Relaxed structures: amorphous Ge23Si17Se60

A learned potential made each cell by melting and quenching, and DFT then relaxed it at 0 K.

A cell of the glass, with its volume free (23 Ge, 60 Se and 17 Si atoms), relaxed in r2SCAN+rVV10:
100
Lattice="14.2223 0 0 0 14.2223 0 0 0 14.2223" pbc="T T T"
Se 3.032 12.313 0.274
Se 5.607 0.905 0.745
Se 10.329 7.603 0.721
Se 5.001 9.029 0.931
Se 13.279 9.947 0.923
Ge 3.323 1.961 1.238
Si 11.028 9.705 1.24
Se 10.58 2.353 1.31
Se 13.014 5.102 1.286
Se 4.805 4.152 1.352
Si 3.922 10.858 1.836
Ge 8.824 4.266 1.874
Se 14.199 1.757 2.094
Si 11.577 6.491 2.3
Se 8.513 13.494 2.362
Se 2.008 10.079 2.79
Si 9.496 1.205 2.992
Ge 12.279 3.422 3.025
Ge 6.384 0.208 3.148
Se 10.16 10.313 3.272
Ge 12.787 13.907 3.273
Ge 4.752 5.336 3.377
Se 2.564 6.392 3.499
Se 5.111 11.928 3.501
Se 7.803 2.656 3.574
Se 13.015 7.741 3.601
Se 10.182 5.369 3.711
Se 6.59 6.683 3.736
Se 3.426 1.295 3.869
Ge 1.095 1.783 4.169
Ge 3.356 8.766 4.441
Ge 2.831 12.937 4.363
Se 11.025 0.881 4.627
Si 11.803 9.423 4.552
Se 13.194 11.175 4.834
Se 0.062 0.012 5.31
Se 4.61 4.047 5.446
Se 0.685 3.644 5.695
Ge 2.463 5.188 5.657
Se 7.57 10.285 6.009
Se 7.509 0.024 6.059
Se 1.343 8.48 6.069
Ge 6.403 5.925 6.15
Ge 1.075 11.084 6.159
Se 10.929 8.437 6.443
Ge 3.583 13.468 6.916
Se 8.8 3.514 7.05
Si 8.076 12.282 7.018
Se 5.022 7.794 7.148
Si 9.456 9.936 7.287
Se 10.324 12.065 7.254
Ge 2.807 7.026 7.366
Ge 8.876 5.947 7.586
Se 12.312 1.96 7.789
Ge 5.847 14.188 7.836
Se 11.456 5.581 8.012
Se 2.003 0.573 8.233
Si 10.672 3.473 8.284
Se 14.045 11.532 8.315
Se 3.467 11.563 8.47
Se 13.531 8.014 9.036
Se 6.951 12.412 9.029
Si 1.626 12.743 9.112
Se 6.582 1.873 9.235
Se 0.567 4.589 9.218
Se 4.409 4.444 9.51
Se 8.974 9.717 9.53
Ge 8.841 0.498 9.581
Ge 2.51 5.925 9.593
Si 12.116 1.532 10.018
Se 8.425 5.904 10.142
Ge 10.979 7.126 10.103
Se 11.835 13.506 10.329
Ge 4.792 7.867 10.39
Ge 7.36 8.061 10.415
Ge 0.427 9.862 10.369
Se 10.244 2.831 10.476
Si 13.96 6.307 10.502
Se 13.877 1.938 11.405
Se 12.427 10.324 11.412
Se 1.334 12.756 11.386
Si 6.434 1.183 11.467
Se 4.45 10.021 11.508
Se 1.675 6.956 11.615
Si 13.603 13.917 11.736
Se 4.493 14.207 11.684
Si 4.688 4.282 11.778
Se 12.261 5.804 11.829
Se 8.364 0.181 11.984
Se 6.639 3.268 12.366
Se 5.037 6.354 12.682
Se 7.804 8.658 12.737
Se 2.828 3.434 12.75
Si 5.94 9.886 13.201
Si 12.431 11.244 13.475
Se 6.774 11.935 13.822
Si 4.961 13.284 13.762
Se 13.238 13.377 13.895
Se 10.203 11.23 13.989
Ge 2.97 5.588 14.063

A cell of the glass, with its volume free (23 Ge, 60 Se and 17 Si atoms), relaxed in r2SCAN+rVV10:
100
Lattice="14.3164 0 0 0 14.3164 0 0 0 14.3164" pbc="T T T"
Se 6.103 8.88 0.085
Ge 14.155 14.25 0.17
Ge 5.012 3.882 0.629
Si 3.891 8.422 0.57
Se 2.652 10.303 0.712
Ge 11.129 7.772 0.977
Se 2.747 4.403 1.367
Se 12.766 12.55 1.362
Se 8.845 14.217 1.489
Se 1.875 13.49 1.557
Se 11.478 5.354 1.725
Ge 1.871 1.895 1.826
Se 13.469 8.365 1.779
Se 8.558 3.603 1.925
Se 5.293 1.723 2.048
Se 8.669 10.431 2.126
Si 6.694 9.158 2.247
Se 13.686 2.43 2.303
Si 7.595 1.585 2.445
Ge 5.426 5.789 2.409
Ge 13.922 5.804 2.485
Se 3.607 7.427 2.543
Ge 0.224 12.522 2.906
Se 7.242 7.219 3.259
Se 5.245 10.525 3.402
Ge 7.267 12.296 3.568
Ge 2.467 4.5 3.915
Ge 13.157 9.516 3.916
Se 0.939 10.51 4.094
Si 9.659 10.058 4.241
Ge 13.252 1.366 4.344
Se 2.358 2.046 4.283
Se 11.547 11.272 4.251
Se 10.881 1.223 4.505
Se 10.06 7.829 4.474
Se 7.654 1.096 4.596
Ge 5.035 2.03 4.613
Se 5.035 4.68 4.58
Se 12.96 5.747 4.935
Se 14.273 13.654 4.97
Ge 12.232 7.945 5.545
Ge 6.022 9.391 5.597
Se 8.32 11.226 5.656
Se 3.67 7.871 5.755
Se 9.951 4.459 6.246
Si 11.121 2.479 6.39
Se 13.445 2.474 6.518
Ge 0.295 4.963 6.837
Se 4.837 13.522 6.908
Ge 4.506 5.822 7.099
Ge 4.85 11.103 7.152
Se 6.755 3.026 7.544
Se 6.746 6.833 7.541
Se 0.574 7.772 7.458
Si 2.687 8.565 7.665
Se 2.514 10.792 7.667
Ge 11.881 8.529 7.982
Ge 8.953 3.564 8.204
Se 3.47 2.474 8.255
Se 12.385 10.86 8.318
Se 10.354 1.666 8.384
Se 9.539 8.761 8.407
Si 3.929 0.263 8.744
Se 12.993 5.01 8.697
Se 6.19 10.39 9.098
Si 5.869 8.144 9.163
Se 9.191 12.592 9.289
Se 1.903 13.702 9.29
Si 5.463 2.669 9.371
Ge 13.438 7.237 9.422
Se 3.646 7.466 9.427
Si 10.377 10.65 9.378
Se 9.28 4.826 10.183
Se 5.59 0.581 10.306
Se 13.874 2.095 10.464
Ge 0.959 11.21 10.49
Se 5.326 4.422 10.845
Si 1.016 0.539 11.163
Si 7.345 5.498 11.158
Se 6.9 7.751 11.156
Se 3.221 10.855 11.422
Ge 1.187 3.633 11.489
Si 9.414 12.364 11.55
Se 10.458 10.355 11.666
Ge 14.158 7.074 11.98
Se 14.271 13.052 12.083
Se 2.483 1.673 12.437
Se 14.266 9.55 12.48
Se 10.597 14.052 12.538
Se 7.44 12.531 12.709
Se 11.69 6.891 12.775
Si 2.206 9.562 12.917
Se 7.414 1.911 12.979
Se 3.017 7.388 13.059
Se 10.871 3.083 13.164
Se 7.901 5.557 13.408
Si 8.574 0.013 13.548
Se 14.267 4.384 13.822
Si 8.755 3.499 13.942
Si 12.108 4.868 13.855

A cell of the glass, with its volume free (23 Ge, 60 Se and 17 Si atoms), relaxed in r2SCAN+rVV10:
100
Lattice="14.1214 0 0 0 14.1214 0 0 0 14.1214" pbc="T T T"
Si 5.212 7.249 0.166
Se 2.16 12.205 0.324
Si 12.303 7.621 0.361
Si 8.874 7.167 0.502
Si 12.693 12.365 0.755
Se 10.497 13.14 0.82
Ge 11.603 1.098 0.94
Se 0.254 8.395 0.924
Si 10.872 4.156 0.999
Ge 4.208 13.171 0.967
Se 13.804 0.272 1.096
Se 12.725 5.466 1.096
Se 6.985 8.165 1.318
Se 10.498 8.567 1.391
Se 8.878 5.082 1.498
Se 3.466 6.931 1.619
Se 7.407 0.164 1.682
Se 5.176 11.284 2.18
Se 4.206 2.921 2.638
Se 11.134 2.66 2.778
Si 14.037 9.504 2.846
Se 12.565 11.232 2.754
Ge 4.128 0.569 2.992
Si 6.769 12.605 3.084
Se 0.769 2.741 3.501
Se 2.026 9.966 3.598
Se 8.672 11.456 3.63
Se 6.268 5.329 3.747
Si 4.359 6.585 3.661
Se 2.185 13.781 4.078
Si 2.739 3.537 4.309
Ge 12.954 4.08 4.296
Se 13.255 8.369 4.683
Se 2.556 5.775 4.781
Se 5.013 8.465 4.821
Se 5.725 13.884 4.783
Se 8.749 7.968 5.121
Si 6.695 7.001 5.241
Se 9.557 0.788 5.33
Ge 3.78 12.199 5.302
Si 0.833 9.651 5.543
Si 8.499 10.225 5.589
Se 9.424 4.471 6.059
Se 3.544 2.626 6.228
Se 0.079 11.739 6.167
Ge 1.738 0.962 6.335
Se 12.717 2.604 6.282
Se 10.65 10.605 6.326
Si 10.515 2.491 6.522
Se 6.902 10.984 6.994
Se 1.845 8.423 7.139
Se 6.245 6.051 7.29
Ge 8.647 0.3 7.473
Si 7.748 4.375 7.582
Se 3.356 13.429 7.56
Se 11.795 7.072 7.809
Se 6.849 2.22 7.973
Si 10.92 9.188 8.13
Ge 1.356 12.198 8.123
Se 1.31 4.971 8.392
Ge 8.527 12.057 8.646
Se 10.378 1.664 8.7
Ge 11.925 12.776 8.756
Ge 2.141 10.008 8.892
Ge 1.68 2.663 8.981
Se 9.044 8.701 9.317
Se 12.498 10.325 9.381
Se 4.456 10.172 9.51
Se 0.089 13.541 9.525
Se 8.344 4.863 9.724
Ge 10.313 6.679 9.655
Se 4.379 6.749 10.069
Se 6.979 13.319 10.148
Ge 8.264 2.303 10.151
Ge 14.005 5.176 10.323
Se 3.981 3.202 10.398
Se 14.023 2.631 10.83
Se 1.414 8.999 10.916
Si 3.676 8.658 11.037
Se 11.087 13.381 11.101
Se 3.569 13.7 11.207
Ge 3.752 5.204 11.727
Ge 11.233 10.91 11.73
Ge 6.182 11.648 11.942
Si 4.041 1.566 12.05
Ge 10.858 5.865 11.972
Se 12.4 7.776 12.244
Ge 8.712 13.365 12.175
Se 8.724 7.117 12.412
Se 1.558 5.57 12.518
Se 8.473 10.959 12.556
Ge 1.385 13.812 12.657
Se 6.121 1.85 12.898
Se 4.397 9.095 13.148
Se 13.447 11.303 13.075
Ge 0.475 3.312 13.182
Se 5.571 5.219 13.303
Se 10.921 2.647 13.378
Se 2.525 1.914 13.725
Ge 6.233 13.666 13.698

A cell of the glass, with its volume free (23 Ge, 60 Se and 17 Si atoms), relaxed in r2SCAN+rVV10:
100
Lattice="14.1561 0 0 0 14.1561 0 0 0 14.1561" pbc="T T T"
Se 13.981 2.878 0.136
Si 8.72 7.444 0.238
Ge 11.578 3.944 0.282
Se 11.326 10.783 0.294
Ge 6.248 0.126 0.376
Se 4.378 3.962 0.562
Se 2.687 9.423 0.745
Ge 0.321 10.312 0.946
Si 6.024 5.392 1.156
Si 9.727 0.405 1.263
Ge 9.067 10.901 1.372
Ge 1.975 7.221 1.813
Se 13.663 7.987 2.005
Se 5.462 7.44 2.054
Se 11.484 13.593 2.324
Si 13.701 2.895 2.416
Se 9.172 7.618 2.48
Se 11.558 3.431 2.714
Ge 4.691 11.037 2.658
Se 7.137 4.47 2.941
Se 3.391 13.194 2.955
Se 8.512 1.113 3.051
Se 0.437 0.988 3.344
Si 7.213 6.719 3.344
Se 0.883 4.46 3.429
Se 0.283 11.17 3.36
Si 13.801 9.098 4.033
Se 6.786 11.899 3.981
Ge 5.363 0.013 4.198
Si 10.222 0.055 4.207
Si 1.56 2.579 4.511
Se 3.861 2.698 4.722
Se 11.76 8.81 5.019
Se 3.875 10.062 5.012
Se 10.102 5.357 5.105
Ge 2.324 12.128 5.155
Se 9.806 12.33 5.343
Se 6.927 7.321 5.515
Se 0.988 8.248 5.671
Se 11.064 1.457 5.764
Si 5.566 11.397 5.854
Si 8.308 5.695 6.357
Se 13.345 12.77 6.53
Se 4.532 13.332 6.482
Si 13.081 7.825 6.611
Se 1.033 2.306 6.715
Se 13.226 5.547 6.827
Si 3.197 3.016 6.909
Se 7.235 3.727 6.937
Ge 11.064 13.553 7.146
Ge 10.986 4.423 7.261
Se 6.865 10.436 7.392
Se 3.378 5.204 7.571
Se 1.737 10.872 8.188
Se 7.56 0.221 8.407
Se 4.43 1.956 8.518
Se 9.155 6.237 8.465
Se 12.343 8.916 8.458
Si 0.256 12.55 8.478
Ge 9.132 12.483 8.869
Si 7.874 4.362 9.028
Se 1.535 0.145 9.346
Ge 0.243 4.987 9.264
Ge 4.213 4.098 9.519
Ge 5.485 10.355 9.484
Ge 11.926 0.585 9.588
Se 1.299 7.253 9.629
Ge 3.32 12.246 9.585
Si 13.319 7.714 10.191
Se 12.899 12.386 10.218
Se 9.382 3.179 10.251
Se 6.807 8.344 10.308
Ge 8.218 1.089 10.479
Se 6.195 4.917 10.469
Se 12.394 5.713 10.622
Se 10.127 9.914 10.904
Se 7.04 11.811 10.881
Se 10.02 13.745 10.983
Se 12.981 2.072 11.239
Se 2.629 3.776 11.266
Si 7.942 9.83 11.488
Ge 0.627 13.615 11.618
Se 2.173 11.533 11.751
Ge 4.612 13.863 11.81
Se 13.405 9.179 12.019
Se 6.519 1.462 12.196
Se 4.479 7.158 12.429
Ge 2.216 8.322 12.531
Si 11.253 9.282 12.773
Ge 3.287 5.281 13.018
Se 2.984 0.82 13.284
Ge 12.709 0.827 13.307
Se 10.698 7.132 13.347
Se 7.599 5.624 13.637
Se 10.203 1.868 13.73
Se 1.177 6.164 13.736
Se 7.62 9.463 13.834
Se 5.115 12.168 13.815
Ge 2.624 12.66 14.073
Se 8.488 13.056 14.152

A cell of the glass, with its volume free (23 Ge, 60 Se and 17 Si atoms), relaxed in r2SCAN+rVV10:
100
Lattice="14.132 0 0 0 14.132 0 0 0 14.132" pbc="T T T"
Ge 11.332 0.888 -0.001
Si 3.339 3.137 0.245
Se 5.107 4.702 0.206
Se 7.726 2.04 0.395
Se 1.625 4.639 0.408
Se 1.857 13.001 0.527
Ge 10.012 2.938 0.911
Si 2.968 11.076 0.919
Ge 13.947 11.746 0.88
Ge 0.378 9.218 0.989
Se 8.242 5.749 1.168
Se 4.968 7.875 1.345
Si 6.208 9.721 1.337
Se 5.125 11.72 1.328
Si 14.009 3.424 1.386
Si 6.906 3.837 1.394
Se 12.527 5.204 1.745
Se 10.761 8.559 1.662
Se 9.386 12.164 1.846
Se 3.804 1.822 2.023
Se 2.11 9.913 2.817
Si 9.598 10.113 2.804
Ge 0.344 6.309 3.001
Ge 6.646 6.902 3
Se 13.452 12.454 3.183
Se 9.917 2.568 3.266
Se 7.381 9.468 3.319
Se 0.238 2.359 3.351
Se 3.362 5.362 3.63
Si 4.396 3.348 3.683
Se 6.661 3.573 3.656
Ge 11.409 4.277 4.034
Ge 11.201 7.988 3.993
Si 1.292 11.741 4.046
Se 2.888 13.37 4.075
Se 6.525 13.102 4.202
Se 13.481 8.065 4.394
Se 9.854 6.127 4.519
Ge 13.986 4.32 4.772
Se 10.475 10.106 4.881
Se 10.189 13.66 5.086
Ge 4.595 12.542 5.538
Ge 2.328 4.375 5.634
Se 3.853 2.483 5.701
Si 8.04 13.694 5.845
Se 4.476 10.126 5.873
Se 5.468 6.545 6.245
Se 0.763 11.165 6.208
Se 13.477 0.539 6.422
Se 10.839 2.951 6.741
Si 11.235 0.685 6.795
Se 7.381 1.526 6.803
Ge 13.255 2.935 6.862
Se 8.11 8.617 7.104
Si 2.556 10.053 7.078
Ge 3.434 5.953 7.315
Se 1.721 7.84 7.369
Se 11.668 7.373 7.49
Se 7.779 12.229 7.555
Se 4.319 13.538 7.697
Si 6.966 6.88 7.95
Se 8.203 4.975 8.155
Si 6.512 14.022 8.16
Ge 12.89 9.436 8.262
Si 10 8.522 8.44
Se 10.747 10.592 8.763
Se 10.631 13.985 8.818
Se 1.839 1.318 9.119
Ge 13.878 2.502 9.263
Se 2.646 10.622 9.322
Ge 4.085 5.998 9.684
Ge 1.528 8.511 9.84
Se 5.962 7.415 9.929
Se 11.446 4.696 9.963
Si 9.373 5.542 10.041
Se 6.759 0.654 10.258
Ge 12.273 0.808 10.303
Se 6.977 10.853 10.295
Se 4.665 3.863 10.477
Se 9.408 7.757 10.55
Se 13.534 8.65 10.635
Se 0.573 4.254 10.709
Ge 2.509 2.872 10.784
Se 2.636 6.985 11.257
Ge 4.801 10.2 11.281
Si 6.467 12.767 11.348
Se 13.565 13.245 11.409
Se 10.569 1.583 11.869
Se 8.491 4.447 11.885
Se 4.313 12.523 11.93
Ge 11.13 4.068 12.386
Se 3.088 1.595 12.734
Se 10.835 10.942 12.69
Ge 7.105 6.235 13.054
Se 7.847 13.281 13.124
Ge 12.278 12.783 13.401
Se 2.381 9.48 13.585
Se 7.661 9.51 13.701
Si 8.937 11.428 13.82
Se 13.55 1.96 13.866

A cell of the glass, with its volume free (23 Ge, 60 Se and 17 Si atoms), relaxed in r2SCAN+rVV10:
100
Lattice="14.0754 0 0 0 14.0754 0 0 0 14.0754" pbc="T T T"
Si 4.012 13.977 0.132
Si 11.079 9.327 0.211
Si 4.921 8.169 0.304
Se 12.851 0.76 0.354
Se 2.482 1.577 0.369
Se 4.096 6.075 0.718
Se 12.618 11.079 0.715
Se 9.05 12.772 0.732
Se 8.634 5.218 0.816
Se 5.717 0.902 1.322
Se 3.715 12.108 1.409
Se 0.976 8.578 1.635
Se 9.808 2.067 1.712
Se 0.865 4.714 2.032
Ge 2.27 6.655 2.221
Se 5.519 9.156 2.218
Se 10.04 9.298 2.184
Ge 10.651 11.702 2.466
Si 9.476 4.141 2.665
Se 0.495 13.009 2.814
Si 4.889 13.463 2.823
Se 11.576 4.905 3.162
Ge 6.149 6.921 3.253
Se 6.601 12.445 3.923
Ge 7.604 1.608 3.997
Ge 3.791 6.591 4.239
Se 3.513 0.426 4.387
Se 8.05 4.064 4.416
Ge 0.899 4.442 4.39
Si 1.894 12.84 4.511
Se 2.963 10.823 4.618
Ge 12.762 12.856 4.605
Se 3.25 4.287 4.816
Se 12.905 10.342 4.82
Se 14.034 2.392 5.153
Se 9.217 11.051 5.154
Si 11.685 5.673 5.307
Se 6.921 8.191 5.354
Se 9.666 0.92 5.477
Se 13.905 6.304 5.501
Se 10.337 7.453 5.614
Ge 5.684 13.195 6.047
Se 6.268 1.584 6.207
Se 3.094 7.678 6.27
Si 9.369 12.907 6.436
Se 0.637 13.123 6.398
Ge 11.204 10.312 6.502
Ge 4.233 11.153 6.667
Ge 8.287 6.459 6.756
Ge 5.115 8.756 6.855
Ge 0.934 10.585 6.873
Se 11.33 4.238 7.115
Si 13.369 3.141 7.223
Ge 4.164 2.79 7.345
Ge 8.8 2.599 7.36
Se 5.38 4.962 7.703
Se 11.193 12.606 7.676
Se 7.498 12.907 7.793
Se 0.903 4.231 8.454
Se 2.848 11.444 8.458
Se 12.979 1.366 8.574
Se 8.342 8.078 8.763
Ge 11.199 9.592 8.995
Se 13.474 10.855 9.084
Ge 6.011 8.237 9.181
Se 12.358 7.371 9.318
Se 2.38 0.719 9.359
Se 9.549 1.307 9.375
Se 5.713 1.809 9.455
Se 2.192 8.029 9.539
Ge 8.259 11.053 9.471
Si 0.74 2.232 9.619
Si 6.131 4.054 9.63
Se 8.31 4.716 9.9
Se 5.823 10.539 10.022
Ge 14.065 8.75 10.062
Si 9.063 2.818 10.969
Ge 3.821 1.666 11.153
Ge 5.198 6.981 11.235
Se 4.895 4.643 11.434
Se 7.887 12.808 11.419
Se 11.32 12.935 11.605
Se 0.413 2.841 11.798
Ge 2.919 7.731 11.754
Se 4.35 13.297 12.074
Se 0.058 9.711 12.239
Se 10.819 3.442 12.29
Se 0.801 12.972 12.25
Se 9.776 9.757 12.459
Ge 6.123 11.281 12.495
Se 7.618 2.161 12.637
Se 1.221 6.247 12.645
Si 9.564 12.036 12.774
Se 6.68 7.756 12.942
Si 0.677 0.983 13.158
Se 3.446 9.55 13.21
Si 12.828 12.873 13.261
Si 0.081 7.924 13.677
Si 9.201 3.231 13.897
Se 11.986 7.243 13.895
